Relaxed surfaces of InPSi8 (R3m)

Miller indices refer to the conventional cell with roughly a = 3.9 Å, c = 47.8 Å. A slab's termination, or an adsorbate's site, needn't be the most stable one. Unless it was free, the lattice is the bulk crystal's, which may come from another functional.

A (11-20) slab (6 In, 6 P and 48 Si atoms), relaxed in r2SCAN:
60
Lattice="6.7535 0 0 2.2512 16.073 0 0 0 24.0879" pbc="T T F"
P 4.387 1.204 6.66
Si 2.166 4.09 7.023
Si 2.226 13.351 7
Si 6.703 7.204 7.13
Si 4.487 10.324 7.12
In 8.725 15.944 7.328
Si 4.249 3.181 7.588
Si 1.98 6.28 7.791
Si 6.513 9.417 7.818
Si 4.275 12.558 7.764
In 3.43 0.148 8.868
P 1.127 1.132 9.012
Si 1.189 3.38 9.064
Si 5.674 6.469 9.126
Si 3.471 9.642 9.144
Si 8.028 12.796 9.112
Si 5.81 13.617 9.121
Si 5.701 4.115 9.157
Si 3.481 7.301 9.192
Si 8.023 10.456 9.193
P 4.529 1.119 10.969
Si 2.288 4.103 11.042
In 0.081 0.076 11.084
Si 4.543 3.359 11.092
Si 2.279 6.466 11.082
Si 6.795 7.247 11.068
Si 6.823 9.625 11.092
Si 4.595 10.43 11.064
Si 4.614 12.807 11.066
Si 2.364 13.562 11.068
In 3.458 0.076 13.004
Si 1.166 3.359 12.996
Si 5.664 4.103 13.046
Si 5.655 6.466 13.006
Si 3.418 7.247 13.02
Si 3.446 9.625 12.996
Si 7.971 10.43 13.024
Si 7.991 12.807 13.022
Si 5.741 13.562 13.02
P 1.152 1.119 13.119
Si 2.325 4.115 14.931
Si 6.858 7.301 14.895
Si 6.847 9.642 14.944
Si 4.646 10.456 14.895
Si 4.566 3.38 15.024
Si 2.297 6.469 14.962
Si 4.652 12.796 14.976
Si 2.433 13.617 14.967
P 4.504 1.132 15.076
In 0.053 0.148 15.219
Si 5.356 6.28 16.296
Si 3.136 9.417 16.27
Si 7.652 12.558 16.324
Si 0.872 3.181 16.5
In 5.348 15.944 16.76
Si 3.327 7.204 16.958
Si 7.863 10.324 16.967
Si 5.543 4.09 17.065
Si 5.603 13.351 17.088
P 1.01 1.204 17.428

A (10-14) slab (8 In, 8 P and 64 Si atoms), relaxed in r2SCAN with the first 32 atoms held:
80
Lattice="7.7983 0 0 0 16.6917 0 0 0 26.743" pbc="T T F"
Si 1.95 2.438 11.058
Si 5.849 2.438 11.058
In 0 14.878 11.08
In 3.899 14.878 11.08
Si 1.95 8.33 11.746
Si 5.849 8.33 11.746
Si 0 12.381 11.78
Si 3.899 12.381 11.78
Si 0 2.007 12.348
Si 3.899 2.007 12.348
Si 1.95 6.058 12.382
Si 5.849 6.058 12.382
P 0 16.537 12.953
P 3.899 16.537 12.953
Si 1.95 11.948 13.07
Si 5.849 11.948 13.07
Si 0 5.621 13.673
Si 3.899 5.621 13.673
Si 1.95 9.676 13.706
Si 5.849 9.676 13.706
Si 0 3.349 14.31
Si 3.899 3.349 14.31
In 1.95 15.789 14.332
In 5.849 15.789 14.332
Si 0 9.241 14.997
Si 3.899 9.241 14.997
Si 1.95 13.292 15.031
Si 5.849 13.292 15.031
Si 1.95 2.918 15.599
Si 5.849 2.918 15.599
Si 0 6.969 15.634
Si 3.899 6.969 15.634
In 5.612 13.746 7.095
Si 7.068 3.774 7.376
In 0.924 13.672 7.631
Si 3.913 1.487 7.847
Si 4.774 3.578 7.894
Si 1.926 8.834 7.924
Si 5.86 8.83 8.029
Si 7.673 1.827 8.355
Si 0.006 7.622 8.495
Si 3.883 7.673 8.492
Si 1.955 11.134 8.525
Si 5.863 11.141 8.494
Si 5.754 0.811 9.15
Si 1.956 1.034 9.122
Si 3.887 5.349 9.105
Si 7.752 5.277 9.071
P 5.847 15.295 9.507
P 1.955 15.476 9.485
Si 3.917 11.034 9.858
Si 7.795 11.004 9.879
Si 1.924 4.748 10.355
Si 5.848 4.767 10.414
Si 0.003 8.79 10.555
Si 3.899 8.819 10.56
Si 3.905 12.931 16.23
P 5.846 0.727 16.271
Si 0.007 12.837 16.262
P 1.938 0.741 16.414
Si 3.898 10.688 16.827
Si 5.826 6.76 16.933
Si 7.78 10.582 16.921
Si 1.996 6.652 17.031
Si 5.841 4.492 17.5
Si 1.948 4.254 17.621
In 3.949 16.605 17.806
In 7.729 16.593 17.816
Si 1.983 10.452 18.161
Si 4.891 8.505 18.325
Si 5.821 10.653 18.258
Si 3.985 13.92 18.383
Si 7.686 13.894 18.375
Si 4.029 3.514 18.5
Si 7.665 3.528 18.493
Si 2.64 8.191 18.826
Si 1.943 12.811 18.773
Si 5.819 12.803 19.489
P 4.725 1.782 19.63
P 6.984 1.782 19.632

A (10-14) slab (8 In, 8 P and 64 Si atoms), relaxed in r2SCAN with the first 32 atoms held:
80
Lattice="7.7983 0 0 0 16.6917 0 0 0 26.743" pbc="T T F"
Si 1.95 2.438 11.058
Si 5.849 2.438 11.058
In 0 14.878 11.08
In 3.899 14.878 11.08
Si 1.95 8.33 11.746
Si 5.849 8.33 11.746
Si 0 12.381 11.78
Si 3.899 12.381 11.78
Si 0 2.007 12.348
Si 3.899 2.007 12.348
Si 1.95 6.058 12.382
Si 5.849 6.058 12.382
P 0 16.537 12.953
P 3.899 16.537 12.953
Si 1.95 11.948 13.07
Si 5.849 11.948 13.07
Si 0 5.621 13.673
Si 3.899 5.621 13.673
Si 1.95 9.676 13.706
Si 5.849 9.676 13.706
Si 0 3.349 14.31
Si 3.899 3.349 14.31
In 1.95 15.789 14.332
In 5.849 15.789 14.332
Si 0 9.241 14.997
Si 3.899 9.241 14.997
Si 1.95 13.292 15.031
Si 5.849 13.292 15.031
Si 1.95 2.918 15.599
Si 5.849 2.918 15.599
Si 0 6.969 15.634
Si 3.899 6.969 15.634
In 5.612 13.736 7.095
Si 7.062 3.773 7.394
In 0.923 13.633 7.636
Si 1.93 8.832 7.808
Si 3.913 1.488 7.853
Si 4.767 3.582 7.899
Si 5.862 8.813 8.033
Si 7.676 1.825 8.361
Si 0.026 7.634 8.494
Si 3.87 7.682 8.491
Si 1.956 11.118 8.528
Si 5.864 11.127 8.492
Si 1.958 1.027 9.126
Si 7.756 5.29 9.07
Si 3.887 5.359 9.105
Si 5.755 0.81 9.152
P 5.846 15.295 9.51
P 1.954 15.469 9.483
Si 3.919 11.034 9.859
Si 7.796 11.005 9.881
Si 1.925 4.749 10.355
Si 5.849 4.767 10.412
Si 0.002 8.793 10.556
Si 3.9 8.821 10.56
Si 3.906 12.923 16.234
P 5.841 0.727 16.275
Si 0.007 12.834 16.264
P 1.943 0.74 16.417
Si 3.898 10.68 16.832
Si 5.826 6.753 16.933
Si 7.778 10.579 16.922
Si 1.994 6.65 17.034
Si 5.83 4.483 17.498
Si 1.952 4.253 17.631
In 3.951 16.615 17.822
In 7.73 16.598 17.81
Si 1.981 10.445 18.168
Si 4.884 8.497 18.327
Si 5.823 10.642 18.269
Si 3.982 13.921 18.39
Si 7.686 13.897 18.38
Si 4.023 3.534 18.539
Si 7.66 3.541 18.51
Si 2.633 8.183 18.848
Si 1.942 12.811 18.804
Si 5.819 12.806 19.495
P 4.724 1.782 19.649
P 6.98 1.787 19.632

A (10-11) slab (8 In, 8 P and 64 Si atoms), relaxed in r2SCAN with the first 28 atoms held:
80
Lattice="7.7983 0 0 -1.9496 16.1124 0 0 0 27.8141" pbc="T T F"
Si 0 6.767 11.88
Si 3.899 6.767 11.88
Si 0 4.413 12.045
Si 3.899 4.413 12.045
Si 1.95 13.086 12.566
Si 5.849 13.086 12.566
Si 1.95 10.731 12.731
Si 5.849 10.731 12.731
Si 1.95 3.731 13.221
Si 5.849 3.731 13.221
P 1.95 1.491 13.378
P 5.849 1.491 13.378
Si 0 10.045 13.907
Si 3.899 10.045 13.907
Si 0 7.691 14.072
Si 3.899 7.691 14.072
In 0 0.48 14.577
In 3.899 0.48 14.577
Si 1.95 14.006 14.758
Si 5.849 14.006 14.758
Si 1.95 7.003 15.248
Si 5.849 7.003 15.248
Si 1.95 4.649 15.413
Si 5.849 4.649 15.413
Si 0 13.322 15.934
Si 3.899 13.322 15.934
Si 0 10.967 16.099
Si 3.899 10.967 16.099
Si 3.849 8.182 7.649
In -1.384 15.882 7.707
In 1.395 15.871 7.706
Si -0.002 11.929 7.765
Si 1.937 13.317 8.013
Si 5.863 13.328 8.006
Si 1.983 4.315 8.343
Si 0.055 7.835 8.3
Si 5.725 6.888 8.427
Si 2.091 6.726 8.538
Si 5.839 4.675 9.123
Si 3.904 12.466 9.149
Si 0.009 10.029 9.242
Si 3.9 10.062 9.322
Si 0.001 13.786 9.352
P 3.944 1.332 9.723
P -0.035 1.365 9.704
Si 3.8 3.65 9.745
Si 0.122 3.692 9.733
Si 1.95 9.786 10.598
Si 5.856 9.754 10.593
Si 5.862 7.405 10.759
Si 1.927 7.463 10.769
In 5.864 0.289 11.052
In 1.943 0.474 11.086
Si 3.902 13.712 11.283
Si -0.001 13.98 11.62
Si 0.01 3.911 16.594
Si 3.889 4.011 16.624
P 3.874 1.752 16.782
P 0.025 1.667 16.919
Si 1.922 10.179 17.155
Si 5.877 10.18 17.154
Si 1.829 7.863 17.421
Si 5.964 7.861 17.422
In 2.027 0.622 18.146
In 5.778 0.74 18.108
Si 0.014 14.04 18.219
Si 3.884 14.221 18.175
Si 3.897 7.682 18.557
Si -0.002 4.936 18.761
Si 3.897 5.322 18.82
Si -0.003 7.341 18.882
Si 2.652 11.092 19.174
Si 5.15 11.098 19.173
Si 5.775 13.34 19.243
Si 2.024 13.331 19.285
Si 2.091 4.063 19.497
Si 5.703 4.064 19.499
P 2.778 2.152 20.276
P 5.022 2.156 20.293
Si 3.901 9.447 20.32
